Relaxed structures: Fm-3m Ir(111) on Imm2 Cu2SnTe3(101)

7 cells of Ir(111) on 1 of Cu2SnTe3(101), with [12-3] along [10-1]; the film is strained by +4.0% and +3.8% in the plane and −1.7% along its normal. The learned potential PET-MAD placed the film on the substrate, for up to three pairs of terminations. DFT then relaxed up to 6 Å on each side of the interface, with the rest of the substrate held and the rest of the film rigid, and the same atoms of each slab alone.

The interface (Cu8Ir42Sn4Te12), relaxed in r2SCAN+rVV10:
66
Lattice="7.4419 0 0 -3.7209 6.4596 0 0 0 38.4" pbc="T T F"
Te 3.774 2.288 6.928
Te 0.053 4.161 6.926
Te 3.505 6.458 6.935
Sn -1.279 6.457 7.699
Cu 6.175 2.157 7.842
Cu 2.454 4.296 7.838
Te -1.174 2.322 10.413
Te 2.547 4.136 10.408
Te 2.288 0.002 10.6
Sn 5.033 0 11.283
Cu 1.179 2.2 11.379
Cu 4.9 4.259 11.379
Te 1.366 2.326 13.925
Te -2.355 4.134 13.925
Te 5.009 0.027 14.167
Cu 0.046 4.324 14.659
Cu 3.74 2.173 14.767
Sn 0.326 0.003 15.304
Te -0.323 4.04 17.146
Te 3.451 2.37 17.303
Sn -1.526 6.456 18.398
Cu 5.636 2.689 18.645
Cu 1.523 3.281 18.669
Te 2.481 6.334 18.663
Ir 0.52 0.226 20.569
Ir 5.223 1.201 20.698
Ir 2.607 2.107 20.687
Ir -0.087 3.048 20.664
Ir 4.738 3.902 20.735
Ir 2.045 4.803 20.713
Ir -0.591 5.773 20.752
Ir 3.655 0.866 22.844
Ir 0.999 1.77 22.796
Ir 5.782 2.69 22.849
Ir 3.125 3.626 22.847
Ir 0.477 4.523 22.845
Ir -2.202 5.479 22.835
Ir 2.596 6.39 22.84
Ir 2.049 0.55 24.99
Ir -0.583 1.474 24.984
Ir 4.188 2.377 25.011
Ir 1.535 3.297 25.002
Ir -1.132 4.241 25.002
Ir 3.659 5.147 24.991
Ir 1 6.068 24.993
Ir 0.465 0.232 27.18
Ir 5.249 1.155 27.18
Ir 2.591 2.078 27.18
Ir -0.067 3.001 27.18
Ir 4.717 3.923 27.18
Ir 2.059 4.846 27.18
Ir -0.599 5.769 27.18
Ir 3.652 0.846 29.349
Ir 0.994 1.769 29.349
Ir 5.778 2.692 29.349
Ir 3.12 3.615 29.349
Ir 0.462 4.538 29.349
Ir -2.196 5.461 29.349
Ir 2.589 6.383 29.349
Ir 2.057 0.538 31.453
Ir -0.601 1.461 31.453
Ir 4.183 2.384 31.453
Ir 1.525 3.306 31.453
Ir -1.133 4.229 31.453
Ir 3.652 5.152 31.453
Ir 0.994 6.075 31.453

The strained slab of Fm-3m Ir(111) alone (Ir42), relaxed in r2SCAN+rVV10:
42
Lattice="7.4419 0 0 -3.7209 6.4596 0 0 0 24" pbc="T T F"
Ir 5.233 1.149 6.645
Ir 0.447 0.225 6.651
Ir 2.575 2.072 6.651
Ir -0.083 2.993 6.651
Ir 4.701 3.918 6.651
Ir 2.043 4.84 6.651
Ir -0.616 5.764 6.651
Ir 3.642 0.838 8.757
Ir 0.982 1.76 8.758
Ir 5.766 2.681 8.756
Ir 3.108 3.606 8.758
Ir 0.45 4.528 8.757
Ir -2.207 5.451 8.757
Ir 2.575 6.375 8.756
Ir 2.045 0.533 10.915
Ir -0.613 1.456 10.916
Ir 4.171 2.379 10.916
Ir 1.513 3.302 10.915
Ir -1.145 4.224 10.915
Ir 3.639 5.148 10.915
Ir 0.981 6.07 10.916
Ir 0.448 0.223 13.101
Ir 5.232 1.146 13.101
Ir 2.574 2.068 13.101
Ir -0.084 2.991 13.101
Ir 4.7 3.914 13.101
Ir 2.042 4.837 13.101
Ir -0.615 5.76 13.101
Ir 3.635 0.837 15.27
Ir 0.977 1.76 15.27
Ir 5.761 2.683 15.27
Ir 3.103 3.606 15.27
Ir 0.446 4.528 15.27
Ir -2.212 5.451 15.27
Ir 2.572 6.374 15.27
Ir 2.04 0.528 17.374
Ir -0.618 1.451 17.374
Ir 4.166 2.374 17.374
Ir 1.509 3.297 17.374
Ir -1.149 4.22 17.374
Ir 3.635 5.142 17.374
Ir 0.977 6.065 17.374
